Relaxed crystal structures

NaSm3Ti2Sb2O14 (P2/c), relaxed in r2SCAN:
{"group": "P2/c", "cell": {"a": 7.32, "b": 7.266, "c": 12.61, "beta": 125.14}, "sites": [["Na", "2a", 0, 0, 0], ["Sm", "2c", 0, 0.5, 0], ["Sm", "2e", 0, 0.2424, 0.25], ["Sm", "2f", 0.5, 0.2311, 0.25], ["Ti", "2b", 0.5, 0.5, 0], ["Ti", "2f", 0.5, 0.7384, 0.25], ["Sb", "2d", 0.5, 0, 0], ["Sb", "2e", 0, 0.7449, 0.25], ["O", "4g", 0.1288, 0.2525, 0.1277], ["O", "4g", 0.1733, 0.049, 0.8719], ["O", "4g", 0.1769, 0.4546, 0.8767], ["O", "4g", 0.1799, 0.2682, 0.6801], ["O", "4g", 0.4237, 0.2497, 0.4238], ["O", "4g", 0.4263, 0.4492, 0.6224], ["O", "4g", 0.443, 0.0541, 0.6308]]}

Cu2Al2Te3Se (C2), relaxed in r2SCAN:
{"group": "C2", "cell": {"a": 13.127, "b": 5.93, "c": 5.935, "beta": 116.38}, "sites": [["Cu", "4c", 0.1197, 0, 0.8575], ["Al", "4c", 0.1204, 0.4745, 0.3827], ["Te", "2a", 0, 0.7414, 0], ["Te", "4c", 0.2498, 0.7361, 0.7584], ["Se", "2b", 0, 0.2371, 0.5]]}

La6BO6N3 (Cmcm), relaxed in r2SCAN:
{"group": "Cmcm", "cell": {"a": 3.671, "b": 25.01, "c": 10.969}, "sites": [["La", "4c", 0, 0.0479, 0.25], ["La", "4c", 0, 0.8009, 0.25], ["La", "8f", 0, 0.1872, 0.0689], ["La", "8f", 0, 0.4322, 0.0659], ["B", "4c", 0, 0.6406, 0.25], ["O", "4a", 0, 0, 0], ["O", "4c", 0, 0.4873, 0.25], ["O", "8f", 0, 0.1235, 0.6069], ["O", "8f", 0, 0.2827, 0.0916], ["N", "4c", 0, 0.6993, 0.25], ["N", "8f", 0, 0.389, 0.6341]]}

La6BO6N3 (Cmc21), relaxed in r2SCAN:
{"group": "Cmc2_1", "cell": {"a": 3.673, "b": 25.008, "c": 10.973}, "sites": [["La", "4a", 0, 0.0478, 0.256], ["La", "4a", 0, 0.8008, 0.2481], ["La", "4a", 0, 0.1865, 0.0671], ["La", "4a", 0, 0.188, 0.4292], ["La", "4a", 0, 0.4311, 0.0642], ["La", "4a", 0, 0.433, 0.4324], ["B", "4a", 0, 0.6407, 0.248], ["O", "4a", 0, -0.0042, 0.9822], ["O", "4a", 0, 0.4871, 0.2456], ["O", "4a", 0, 0.1243, 0.605], ["O", "4a", 0, 0.1224, 0.8913], ["O", "4a", 0, 0.2822, 0.0887], ["O", "4a", 0, 0.2834, 0.4053], ["N", "4a", 0, 0.6994, 0.2471], ["N", "4a", 0, 0.3895, 0.6329], ["N", "4a", 0, 0.3882, 0.865]]}

Li2MgCdP2 (P-4m2), relaxed in r2SCAN:
{"group": "P-4m2", "cell": {"a": 4.272, "c": 6.032}, "sites": [["Li", "1a", 0, 0, 0], ["Li", "1c", 0.5, 0.5, 0.5], ["Mg", "1b", 0.5, 0.5, 0], ["Cd", "1d", 0, 0, 0.5], ["P", "2g", 0, 0.5, 0.2419]]}

Li2MgCdP2 (I-42d), relaxed in r2SCAN:
{"group": "I-42d", "cell": {"a": 6.037, "c": 12.082}, "sites": [["Li", "8c", 0, 0, 0.2544], ["Mg", "4a", 0, 0, 0], ["Cd", "4b", 0, 0, 0.5], ["P", "8d", 0.2405, 0.25, 0.125]]}
